Relaxed structures from a DFT study of an O vacancy near the interface of amorphous Al2O3 on amorphous In3GaZn2O8

They can include metastable forms and reference structures, such as a clean host or a free molecule. Learned potentials proposed many of the starting structures, and made any amorphous part.

A periodic cell (Al52Ga10In30O157Zn20), relaxed in r2SCAN:
269
Lattice="11 0 0 0 11 0 0 0 26.1985" pbc="T T T"
O 7.539 9.463 0.239
O 0.359 10.1 0.19
In 8.24 3.513 0.386
In 2.541 3.726 0.645
O 5.519 7.148 0.602
Zn 6.924 0.234 0.791
Zn 3.605 0.333 0.764
O 9.208 5.196 0.979
Ga 5.718 5.262 1.044
O 5.981 3.191 1.143
In 3.447 7.45 1.093
O 1.3 7.743 1.146
In 9.4 9.118 1.083
O 3.842 5.204 1.41
In 0.087 6.024 1.421
Zn 0.048 2.377 1.609
O 9.176 2.24 1.702
O 3.275 9.67 1.731
O 3.295 2.025 1.915
Zn 1.337 9.741 1.95
O 1.024 3.952 2.266
O 5.857 0.106 2.421
O 9.452 7.486 2.398
O 0.866 0.777 2.58
O 8.862 10.517 2.577
O 6.521 5.637 2.745
Zn 8.455 5.723 2.704
In 5.339 2.115 2.785
O 3.924 7.254 3.154
Zn 4.121 5.179 3.415
Ga 10.327 0.078 3.536
Ga 2.347 1.534 3.477
Zn 8.871 2.724 3.527
O 0.572 6.498 3.606
O 0.25 9.427 3.633
In 4.279 9.444 3.567
O 7.163 1.963 3.939
O 9.435 4.505 4.005
Ga 10.198 7.725 4.116
In 7.264 10.696 4.146
O 4.717 3.518 4.195
O 6.153 8.916 4.201
O 3.554 0.36 4.276
In 0.648 4.419 4.31
Zn 2.311 7.112 4.294
O 10.045 1.508 4.608
In 6.42 6.882 4.576
O 2.657 5.278 4.822
O 1.777 2.57 4.891
O 8.544 7.13 5.008
O 2.95 8.706 5.224
Zn 1.185 9.479 5.38
In 6.315 2.876 5.626
O 8.858 10.163 5.562
O 6.853 4.993 5.681
O 10.852 8.086 5.897
Zn 4.314 0.498 6.048
O 6.348 0.483 5.984
In 8.962 4.988 6.059
In 3.142 3.889 6.203
O 0.113 4.839 6.299
O 5.156 6.924 6.272
In 9.162 1.044 6.476
Zn 1.181 1.583 6.525
O 4.517 2.374 6.614
O 8.133 2.95 6.748
In 8.886 8.407 6.846
O 1.187 10.65 6.864
Zn 0.392 6.56 7.069
In 3.889 8.252 7.131
Zn 5.866 5.475 7.323
O 10.62 1.98 7.522
O 4.297 10.298 7.612
O 2.125 2.833 7.739
O 9.367 6.421 7.655
O 1.788 7.753 7.873
O 7.169 8.73 7.986
In 6.432 10.751 8.002
O 4.174 4.715 8.08
Ga 0.938 9.466 8.221
O 8.362 0.543 8.38
In 3.998 2.541 8.707
O 10.18 9.148 8.792
O 5.95 1.707 8.915
In 7.785 2.767 8.854
O 6.834 4.818 8.918
In 0.385 3.014 9.107
O 4.371 8.027 9.245
Zn 8.646 5.591 9.255
O 9.449 3.843 9.71
Zn 2.286 7.495 9.822
O 1.815 9.647 9.846
In 6.567 8.159 9.919
In 3.953 10.107 9.873
O 3.255 1.076 10.009
In 4.828 5.199 10.057
In 9.274 0.062 10.169
O 6.076 10.204 10.187
Ga 10.163 8.043 10.342
O 10.855 1.338 10.39
O 1.84 3.733 10.397
O 8.509 7.192 10.412
O 0.534 6.893 10.619
Zn 1.495 0.429 10.678
O 4.636 3.243 10.723
Zn 5.963 1.626 10.923
O 7.961 1.659 10.874
O 3.208 6.303 11.064
O 6.019 6.491 11.161
O 9.856 9.507 11.519
Ga 3.004 2.743 11.572
In 9.242 2.936 11.861
In 1.432 5.301 11.854
O 3.728 9.533 12.009
Zn 7.879 6.373 12.146
O 2.102 1.288 12.333
In 4.487 7.476 12.303
O 10.849 3.994 12.44
O 7.959 4.518 12.602
O 5.308 1.23 12.687
O 6.245 8.575 12.677
Zn 5.515 10.347 12.793
O 2.903 4.073 12.855
O 10.014 1.391 13.305
Ga 9.917 8.96 13.301
O 8.697 7.559 13.498
Ga 0.834 1.438 13.614
O 0.621 8.378 13.726
In 2.455 9.473 13.652
O 0.909 5.66 14.024
O 3.397 7.537 14.011
Ga 5.886 2.046 14.207
O 5.674 3.892 14.245
Al 10.959 4.217 14.169
Al 7.521 4.206 14.285
Zn 3.837 4.476 14.382
O 7.697 2.405 14.469
In 7.126 8.51 14.581
O 1.302 10.945 14.587
O 6.342 10.458 14.676
O 0.928 2.874 14.755
O 9.401 9.918 14.822
Al 0.746 7.091 14.947
O 9.44 4.488 15.045
In 9.143 1.076 15.22
O 7.269 5.698 15.353
O 3.054 9.39 15.733
O 5.238 1.574 15.935
O 4.034 5.769 15.905
O 10.202 7.256 15.854
Al 3.629 7.639 15.858
O 5.609 7.682 15.94
Al 8.96 5.976 15.951
O 1.91 6.897 16.226
Al 6.14 0.066 16.296
O 2.997 3.529 16.301
Al 9.757 8.959 16.312
Al 1.804 10.525 16.282
Al 5.755 5.852 16.39
Al 1.222 2.648 16.523
O 8.07 8.459 16.626
O 10.382 2.066 16.708
Al 2.355 5.201 16.7
O 7.826 0.397 16.797
O 2.047 1.141 16.891
Al 4.526 2.867 16.966
O 0.628 4.337 17.026
O 0.267 9.726 16.961
O 5.721 4.183 17.229
Al 9.774 3.606 17.381
O 5.484 9.851 17.395
O 8.878 5.185 17.536
Al 6.521 8.279 17.488
O 8.033 2.901 17.819
O 3.837 7.76 17.871
O 6.6 6.415 17.966
Al 7.254 4.47 18.115
O 2.572 10.27 18.243
Al 7.907 1.247 18.344
Al 4.069 9.417 18.344
O 4.186 2.028 18.463
O 2.527 5.321 18.456
Al 2.516 1.146 18.73
Al 0.817 9.649 18.706
O 1.418 2.606 18.788
Al 2.684 6.981 18.957
Al 1.095 4.395 19.11
O 6.456 0.628 19.162
O 10.186 3.531 19.18
O 1.305 8.023 19.186
O 6.796 8.564 19.245
O 10.139 9.134 19.324
O 9.306 0.927 19.388
Al 10.872 1.892 19.534
O 0.036 5.784 19.495
O 0.767 0.25 19.575
Al 7.186 6.834 19.692
O 7.483 4.766 19.873
Al 10.637 7.473 19.938
Al 5.055 1.57 19.973
Al 9.418 5.065 19.966
O 8.9 6.836 20.038
O 4.498 9.401 20.136
Al 6.354 10.028 20.276
Al 9.467 10.408 20.297
O 3.314 0.935 20.445
O 3.4 6.81 20.561
O 1.833 4.325 20.922
O 5.898 6.42 20.867
O 5.892 2.864 20.957
O 7.947 10.225 21.076
O 0.431 1.982 21.256
Al 6.107 4.664 21.312
Al 4.788 7.8 21.289
O 5.551 0.393 21.381
Al 0.938 0.272 21.517
O 2.021 9.865 21.545
Al 3.747 10.502 21.502
O 9.816 4.664 21.652
Al 2.92 5.524 21.661
O 0.095 7.479 21.664
O 10.384 10.485 21.791
O 6.119 8.809 21.962
Al 1.443 3.075 22.133
O 4.334 4.583 22.209
Al 6.474 1.708 22.293
Al 1.661 8.214 22.387
Al 0.099 5.769 22.535
O 3.588 8.346 22.574
O 8.14 2.292 22.676
Al 7.491 9.583 22.65
O 7.158 4.866 22.82
O 1.86 6.357 22.805
Al 8.781 4.077 22.961
O 0.687 4.05 23.349
O 3.96 10.979 23.295
O 1.111 0.692 23.375
Al 10.313 9.922 23.429
Al 4.023 3.353 23.468
O 8.886 8.844 23.464
O 7.009 0.087 23.572
O 5.541 2.406 23.669
O 9.834 5.869 23.815
Al 2.733 1.078 23.886
O 0.723 8.917 23.862
O 4.952 6.469 24.038
Al 8.535 1.496 24.241
Al 6.475 5.748 24.217
Al 4.091 7.935 24.199
Al 9.182 7.335 24.447
Al 5.384 10.815 24.351
O 9.85 0.311 24.513
O 9.331 3.344 24.577
O 5.345 9.108 24.817
O 7.494 7.073 24.867
Al 0.05 3.861 24.961
Al 0.566 0.622 25.285
O 3.942 3.356 25.278
O 2.766 8.057 25.336
O 2.368 0.641 25.532
O 6.515 4.572 25.543
O 7.449 1.786 25.631
Al 5.66 2.614 25.566
Al 0.983 8.451 25.623
O 5.178 0.777 25.831
O 10.222 7.813 25.777
Al 6.5 8.204 25.827
O 0.445 2.332 25.851
O 0.99 4.96 25.979

A periodic cell (Al52Ga10In30O157Zn20, charge +2), relaxed in r2SCAN:
269
Lattice="11 0 0 0 11 0 0 0 26.1985" pbc="T T T"
In 8.358 3.49 0.23
O 7.602 9.51 0.273
O 0.192 9.988 0.276
O 5.495 7.112 0.571
Zn 3.523 0.206 0.668
In 2.566 3.662 0.779
O 5.867 3.168 1.071
O 9.289 5.045 1.116
Ga 5.742 5.204 1.087
In 9.429 8.993 1.108
Zn 7.561 0.411 1.18
In 3.427 7.378 1.203
O 1.266 7.678 1.196
O 3.846 5.187 1.48
In 0.135 5.886 1.461
O 9.041 2.046 1.597
Zn 10.976 2.198 1.689
O 3.245 9.588 1.769
O 3.24 1.867 1.868
Zn 1.297 9.707 2.009
O 0.972 3.794 2.31
O 5.99 0.088 2.359
O 9.458 7.386 2.398
O 8.849 10.463 2.589
O 0.825 0.651 2.681
In 5.322 2.026 2.724
Zn 8.443 5.64 2.745
O 6.515 5.62 2.771
O 3.95 7.199 3.237
Ga 2.335 1.442 3.498
Zn 8.856 2.678 3.46
Zn 4.161 5.123 3.473
O 0.584 6.393 3.628
In 4.246 9.381 3.615
O 0.213 9.312 3.668
Ga 10.243 10.931 3.73
O 7.158 1.941 3.917
O 9.424 4.425 4.037
O 4.713 3.418 4.141
Ga 10.208 7.621 4.123
O 6.13 8.901 4.247
In 7.221 10.675 4.177
O 3.628 0.332 4.269
In 0.632 4.312 4.354
Zn 2.31 7.029 4.36
O 10.023 1.519 4.589
In 6.41 6.865 4.6
O 2.658 5.194 4.834
O 1.791 2.486 4.92
O 8.542 7.099 5.011
O 2.923 8.656 5.25
Zn 1.159 9.405 5.417
O 8.961 10.182 5.471
In 6.306 2.875 5.583
O 6.836 4.977 5.676
O 10.851 8.005 5.918
O 6.41 0.479 6.02
Zn 4.354 0.487 6.058
In 8.953 4.947 6.082
In 3.111 3.845 6.25
O 0.114 4.787 6.335
O 5.14 6.895 6.288
In 9.131 1.072 6.473
Zn 1.184 1.524 6.563
O 4.535 2.361 6.618
O 8.103 2.955 6.767
In 8.913 8.381 6.838
O 1.171 10.601 6.876
Zn 0.391 6.505 7.116
In 3.883 8.227 7.15
Zn 5.855 5.442 7.326
O 10.609 1.981 7.513
O 4.321 10.277 7.612
O 9.357 6.386 7.666
O 2.127 2.775 7.779
O 1.782 7.72 7.906
O 7.193 8.727 7.948
In 6.452 10.743 8.036
O 4.157 4.688 8.087
Ga 0.93 9.434 8.249
O 8.378 0.546 8.4
In 4.02 2.514 8.712
O 10.174 9.122 8.802
O 5.96 1.691 8.949
In 7.781 2.772 8.871
O 6.82 4.814 8.932
In 0.365 3.01 9.103
O 4.389 7.997 9.247
Zn 8.632 5.589 9.274
O 9.441 3.85 9.753
Zn 2.264 7.488 9.852
In 6.573 8.12 9.869
O 1.824 9.633 9.861
In 3.966 10.092 9.86
O 3.268 1.057 10.01
In 4.796 5.216 10.049
In 9.258 0.091 10.215
O 6.098 10.156 10.2
O 10.859 1.342 10.404
O 1.766 3.756 10.431
O 8.498 7.189 10.434
Ga 10.146 8.049 10.364
Zn 1.503 0.433 10.659
O 4.607 3.261 10.729
O 0.518 6.912 10.681
Zn 5.958 1.686 10.942
O 7.959 1.704 10.914
O 3.191 6.304 11.087
O 6.014 6.482 11.161
O 9.839 9.513 11.545
Ga 2.97 2.771 11.555
In 9.236 3.007 11.893
In 1.399 5.32 11.893
O 3.761 9.527 11.987
Zn 7.857 6.42 12.179
O 2.095 1.312 12.317
In 4.501 7.474 12.296
O 10.771 4.131 12.571
O 5.315 1.222 12.679
O 7.965 4.579 12.711
O 6.268 8.553 12.703
Zn 5.555 10.337 12.717
O 2.851 4.075 12.86
O 10.007 1.442 13.313
Ga 9.93 8.957 13.319
Ga 0.834 1.474 13.596
O 8.722 7.548 13.567
In 2.459 9.478 13.593
O 0.628 8.369 13.75
O 3.395 7.56 13.998
Ga 5.883 2.022 14.197
O 1.01 5.643 14.212
O 5.608 3.878 14.272
Al 7.391 4.22 14.32
Al 10.977 4.256 14.299
Zn 3.784 4.495 14.371
O 7.683 2.45 14.515
O 1.299 10.946 14.514
In 7.157 8.573 14.581
O 6.353 10.506 14.651
O 0.905 2.857 14.802
O 9.381 9.935 14.832
Al 0.778 7.136 15.015
In 9.16 1.106 15.218
O 9.548 4.475 15.375
O 7.287 5.663 15.446
O 3.118 9.454 15.689
Al 3.662 7.706 15.822
O 5.235 1.602 15.931
O 4.037 5.827 15.878
O 10.242 7.297 15.933
O 5.63 7.723 15.943
Al 8.949 6.075 16.061
Al 1.847 10.573 16.179
Al 6.135 0.1 16.266
O 3.002 3.588 16.276
O 1.956 7.018 16.302
Al 9.771 9.005 16.33
Al 5.734 5.906 16.412
Al 1.262 2.674 16.563
O 8.094 8.426 16.639
Al 2.384 5.275 16.654
O 7.815 0.434 16.778
O 2.126 1.162 16.817
O 10.404 2.068 16.797
Al 4.53 2.921 16.919
O 0.315 9.797 16.873
O 0.669 4.411 17.027
Al 9.756 3.7 17.21
O 5.685 4.25 17.259
O 5.521 9.903 17.405
Al 6.527 8.323 17.489
O 8.893 5.305 17.704
O 8.014 2.991 17.764
O 3.906 7.818 17.914
O 6.59 6.469 18
Al 7.217 4.537 18.125
O 2.621 10.32 18.233
Al 7.882 1.326 18.288
Al 4.107 9.478 18.348
O 4.199 2.098 18.425
O 2.549 5.385 18.426
O 1.416 2.619 18.647
Al 0.834 9.721 18.588
Al 2.557 1.188 18.656
Al 2.656 7.057 18.886
Al 1.064 4.447 18.951
O 10.206 3.593 19.089
O 1.286 8.116 19.12
O 10.079 9.19 19.13
O 6.451 0.715 19.177
O 9.282 0.936 19.288
Al 10.835 1.889 19.309
O 6.815 8.639 19.255
O 0.806 0.269 19.502
O 0.027 5.882 19.455
Al 9.4 5.137 19.719
Al 7.18 6.917 19.711
Al 10.617 7.588 19.804
Al 5.064 1.703 19.932
O 7.486 4.844 19.893
O 8.906 6.883 20.123
O 4.516 9.508 20.18
Al 9.432 10.425 20.195
Al 6.373 10.121 20.265
O 3.311 1.052 20.405
O 3.217 6.941 20.589
O 1.691 4.318 20.731
O 5.83 6.503 20.837
O 5.869 3.021 20.902
O 0.24 1.962 21.103
O 7.949 10.277 21.075
Al 6.088 4.779 21.279
Al 4.732 7.867 21.299
Al 0.933 0.35 21.401
O 5.562 0.582 21.431
Al 2.763 5.458 21.517
O 0.104 7.727 21.533
Al 3.869 10.737 21.456
O 10.442 10.428 21.613
O 10.065 4.514 21.67
O 2.167 9.956 21.727
Al 0.609 3.458 21.813
O 6.094 8.851 21.987
O 4.215 4.661 22.115
Al 6.355 2.001 22.314
Al 10.861 6.13 22.306
Al 1.771 8.088 22.253
Al 7.523 9.573 22.633
O 1.63 6.246 22.667
O 3.589 8.053 22.735
O 8.075 2.317 22.8
O 7.171 4.927 22.805
Al 8.821 4.137 23.041
O 0.924 0.472 23.344
Al 10.453 10.077 23.316
O 3.961 10.794 23.261
O 1.113 3.585 23.424
O 9.016 8.946 23.372
O 9.585 6.055 23.492
O 5.524 2.751 23.706
Al 2.297 10.428 23.727
O 6.977 10.963 23.674
Al 4.354 4.163 23.82
O 0.973 8.972 23.832
Al 8.283 1.182 24.212
O 4.883 5.969 24.205
Al 6.642 5.773 24.307
Al 4.121 7.606 24.349
Al 9.142 7.474 24.373
Al 5.318 10.656 24.388
O 9.78 0.284 24.528
O 9.545 3.57 24.583
O 7.437 7.267 24.776
Al 0.315 3.636 24.946
O 5.267 8.94 24.851
Al 0.511 0.507 25.353
O 3.911 3.448 25.361
O 2.743 7.794 25.38
O 2.231 10.888 25.418
O 7.393 1.78 25.607
Al 5.537 2.444 25.595
O 5.01 0.733 25.721
O 6.782 4.745 25.687
O 10.277 7.713 25.656
Al 0.995 8.354 25.687
O 0.576 2.153 25.965
O 1.061 4.841 26
Al 6.502 8.28 25.956

A periodic cell (Al52Ga10In30O157Zn20, charge +2), relaxed in r2SCAN:
269
Lattice="11 0 0 0 11 0 0 0 26.1985" pbc="T T T"
In 8.28 3.487 0.286
O 7.585 9.513 0.269
O 0.163 10.045 0.316
Zn 3.494 0.248 0.648
O 5.509 7.126 0.565
In 2.547 3.711 0.728
O 5.867 3.165 1.063
O 9.274 5.059 1.097
Ga 5.733 5.233 1.076
In 9.417 9.023 1.105
Zn 7.488 0.381 1.151
In 3.439 7.423 1.168
O 1.285 7.721 1.178
In 0.109 5.954 1.432
O 3.841 5.212 1.452
O 9.072 2.078 1.616
Zn 10.989 2.273 1.637
O 3.24 1.917 1.841
O 3.248 9.63 1.756
Zn 1.304 9.731 1.994
O 0.981 3.854 2.275
O 5.964 0.093 2.392
O 9.46 7.411 2.395
O 0.832 0.717 2.643
O 8.828 10.492 2.589
In 5.312 2.047 2.739
Zn 8.448 5.656 2.741
O 6.515 5.628 2.765
O 3.967 7.238 3.204
Zn 4.165 5.159 3.45
Ga 2.345 1.489 3.47
Zn 8.87 2.695 3.474
Ga 10.274 0.001 3.643
O 0.596 6.445 3.61
In 4.283 9.438 3.577
O 0.209 9.367 3.652
O 7.157 1.968 3.912
O 9.44 4.449 4.033
Ga 10.21 7.66 4.122
O 4.713 3.459 4.151
In 7.245 10.696 4.199
O 3.65 0.393 4.252
In 0.65 4.372 4.331
Zn 2.333 7.08 4.332
O 6.14 8.928 4.264
O 10.008 1.511 4.604
In 6.423 6.889 4.597
O 2.671 5.243 4.826
O 1.794 2.534 4.886
O 8.553 7.115 5.01
O 2.953 8.711 5.219
Zn 1.173 9.435 5.393
O 8.924 10.173 5.536
In 6.333 2.897 5.593
O 6.855 4.997 5.679
O 10.865 8.038 5.904
O 6.439 0.523 6.042
Zn 4.374 0.516 6.05
In 8.973 4.971 6.08
In 3.147 3.863 6.21
O 0.132 4.819 6.323
O 5.16 6.923 6.292
In 9.123 1.06 6.496
Zn 1.198 1.55 6.513
O 4.56 2.385 6.621
O 8.128 2.976 6.789
In 8.919 8.405 6.855
O 1.205 10.633 6.852
Zn 0.419 6.542 7.094
In 3.912 8.282 7.127
Zn 5.875 5.466 7.325
O 10.627 1.984 7.478
O 4.345 10.328 7.617
O 2.148 2.796 7.741
O 9.377 6.412 7.661
O 1.817 7.763 7.869
O 7.2 8.761 7.983
O 4.188 4.704 8.092
In 6.475 10.785 8.062
Ga 0.947 9.468 8.222
O 8.402 0.585 8.466
In 4.03 2.543 8.713
O 10.199 9.136 8.778
In 7.816 2.806 8.9
O 6.859 4.843 8.938
O 5.979 1.735 8.974
In 0.381 3.004 9.052
O 4.395 8.055 9.242
Zn 8.665 5.633 9.276
O 9.506 3.904 9.78
Zn 2.336 7.546 9.81
O 1.839 9.677 9.836
In 6.584 8.165 9.902
In 3.978 10.139 9.87
O 3.27 1.105 10.034
In 4.858 5.223 10.044
O 6.106 10.202 10.232
In 9.249 0.155 10.313
Ga 10.179 8.088 10.343
O 10.873 1.387 10.417
O 1.778 3.7 10.401
O 8.53 7.226 10.445
O 0.569 6.949 10.608
Zn 1.502 0.447 10.666
O 4.619 3.291 10.752
Zn 5.997 1.748 10.972
O 7.998 1.807 10.959
O 3.23 6.315 11.047
O 6.038 6.509 11.166
Ga 2.995 2.745 11.571
O 9.907 9.526 11.574
In 1.437 5.311 11.712
In 9.338 3.128 11.918
O 3.736 9.511 11.99
Zn 7.879 6.436 12.178
O 2.102 1.296 12.341
In 4.507 7.47 12.316
O 5.279 1.244 12.671
O 10.803 4.428 12.687
O 7.961 4.588 12.688
O 6.257 8.575 12.697
Zn 5.522 10.356 12.72
O 2.785 4.097 12.842
O 10.014 1.522 13.29
Ga 9.961 8.91 13.345
Ga 0.836 1.423 13.618
O 8.709 7.551 13.574
In 2.434 9.419 13.597
O 0.633 8.215 13.79
O 3.38 7.525 14.014
Ga 5.848 2.03 14.2
O 5.574 3.889 14.222
Al 7.358 4.221 14.287
Al 0.083 4.278 14.408
Zn 3.742 4.506 14.362
O 7.652 2.458 14.509
O 1.24 10.866 14.513
In 7.149 8.593 14.579
O 6.334 10.525 14.632
O 0.903 2.793 14.82
O 1.265 5.501 14.823
O 9.406 9.94 14.822
In 9.138 1.127 15.205
Al 0.809 7.144 15.2
O 9.567 4.457 15.358
O 7.27 5.647 15.423
O 3.137 9.461 15.664
Al 3.688 7.717 15.848
O 5.206 1.607 15.929
O 3.996 5.832 15.878
O 5.621 7.714 15.919
O 10.204 7.283 15.972
Al 8.938 6.018 16.053
Al 1.835 10.529 16.193
Al 6.112 0.105 16.255
O 2.968 3.564 16.273
Al 9.735 9.007 16.343
Al 5.708 5.889 16.404
Al 2.267 5.267 16.53
O 1.98 7.165 16.52
Al 1.252 2.632 16.591
O 8.053 8.483 16.626
O 7.796 0.429 16.754
O 2.11 1.118 16.821
O 10.38 2.023 16.808
Al 4.489 2.918 16.933
O 0.302 9.75 16.893
O 0.595 4.328 17.071
Al 9.745 3.669 17.239
O 5.667 4.235 17.246
O 5.506 9.905 17.39
Al 6.498 8.316 17.484
O 8.855 5.259 17.678
O 7.994 2.949 17.772
O 3.987 7.807 17.947
O 6.586 6.466 17.971
Al 7.209 4.503 18.109
O 2.612 10.27 18.226
Al 7.873 1.285 18.285
O 4.185 2.062 18.433
O 2.513 5.347 18.359
Al 4.121 9.473 18.37
Al 0.814 9.67 18.614
Al 2.54 1.144 18.665
O 1.409 2.582 18.659
Al 2.604 7.042 18.735
Al 1.034 4.435 18.913
O 10.176 3.542 19.116
O 6.447 0.677 19.186
O 1.296 8.106 19.22
O 6.817 8.629 19.248
O 10.084 9.125 19.179
O 9.283 0.873 19.262
Al 10.818 1.843 19.282
O 10.977 5.852 19.356
O 0.808 0.237 19.497
Al 7.183 6.895 19.679
Al 9.387 5.099 19.803
Al 5.061 1.664 19.935
O 7.457 4.821 19.874
Al 10.605 7.507 19.887
O 8.881 6.857 20.145
O 4.532 9.494 20.183
Al 9.45 10.389 20.208
Al 6.399 10.1 20.283
O 3.294 1.008 20.416
O 3.144 6.962 20.559
O 1.627 4.338 20.734
O 5.807 6.47 20.786
O 5.884 2.978 20.892
O 0.206 1.918 21.09
O 7.972 10.306 21.095
Al 6.105 4.747 21.24
Al 4.799 7.869 21.246
Al 0.957 0.322 21.4
O 5.551 0.551 21.443
Al 2.818 5.403 21.462
Al 3.864 10.696 21.47
O 9.915 4.501 21.585
O 0.206 7.487 21.597
O 10.481 10.363 21.614
Al 0.438 3.47 21.692
O 2.17 9.874 21.694
Al 1.971 7.947 21.902
O 6.162 8.832 21.938
O 4.257 4.607 22.068
Al 6.36 1.964 22.309
Al 0.127 5.921 22.595
Al 7.546 9.578 22.641
O 1.902 6.245 22.74
O 3.691 8.085 22.654
O 8.07 2.304 22.78
O 7.163 4.934 22.793
Al 8.791 4.121 23.029
O 1.015 0.552 23.27
O 0.706 4.024 23.304
Al 10.451 10.036 23.318
O 3.939 10.761 23.27
O 9.02 8.916 23.378
O 9.673 5.972 23.588
O 5.547 2.74 23.708
Al 2.264 10.384 23.725
O 6.983 10.969 23.676
Al 4.412 4.181 23.795
O 0.895 9.082 23.942
Al 8.303 1.217 24.219
O 4.891 5.978 24.169
Al 6.649 5.782 24.292
Al 4.107 7.613 24.284
Al 9.182 7.438 24.369
Al 5.314 10.646 24.376
O 9.812 0.306 24.48
O 9.421 3.497 24.615
O 7.469 7.25 24.773
O 5.288 8.922 24.811
Al 0.176 3.721 24.95
Al 0.508 0.533 25.326
O 3.89 3.458 25.314
O 2.754 7.852 25.346
O 2.21 10.917 25.416
O 7.385 1.74 25.638
Al 5.523 2.433 25.585
O 5.001 0.725 25.712
O 6.742 4.746 25.674
O 10.274 7.723 25.689
Al 0.986 8.418 25.68
O 0.577 2.214 25.878
Al 6.513 8.273 25.924
O 1.014 4.891 25.965
